Relaxed crystal structures

BiP5 (P21/m), relaxed in r2SCAN:
{"group": "P2_1/m", "cell": {"a": 5.068, "b": 9.592, "c": 5.591, "beta": 101.73}, "sites": [["Bi", "2e", 0.0215, 0.25, 0.4153], ["P", "2e", 0.3221, 0.25, 0.8982], ["P", "4f", 0.2961, 0.5193, 0.4002], ["P", "4f", 0.37, 0.585, 0.0455]]}

BiP5 (P21), relaxed in r2SCAN:
{"group": "P2_1", "cell": {"a": 5.109, "b": 9.681, "c": 5.569, "beta": 101.57}, "sites": [["Bi", "2a", 0.0344, 0.285, 0.4184], ["P", "2a", 0.3277, 0.2531, 0.9035], ["P", "2a", 0.3296, 0.5279, 0.4216], ["P", "2a", 0.2671, 0.9863, 0.3794], ["P", "2a", 0.382, 0.582, 0.0536], ["P", "2a", 0.3584, 0.9123, 0.0351]]}
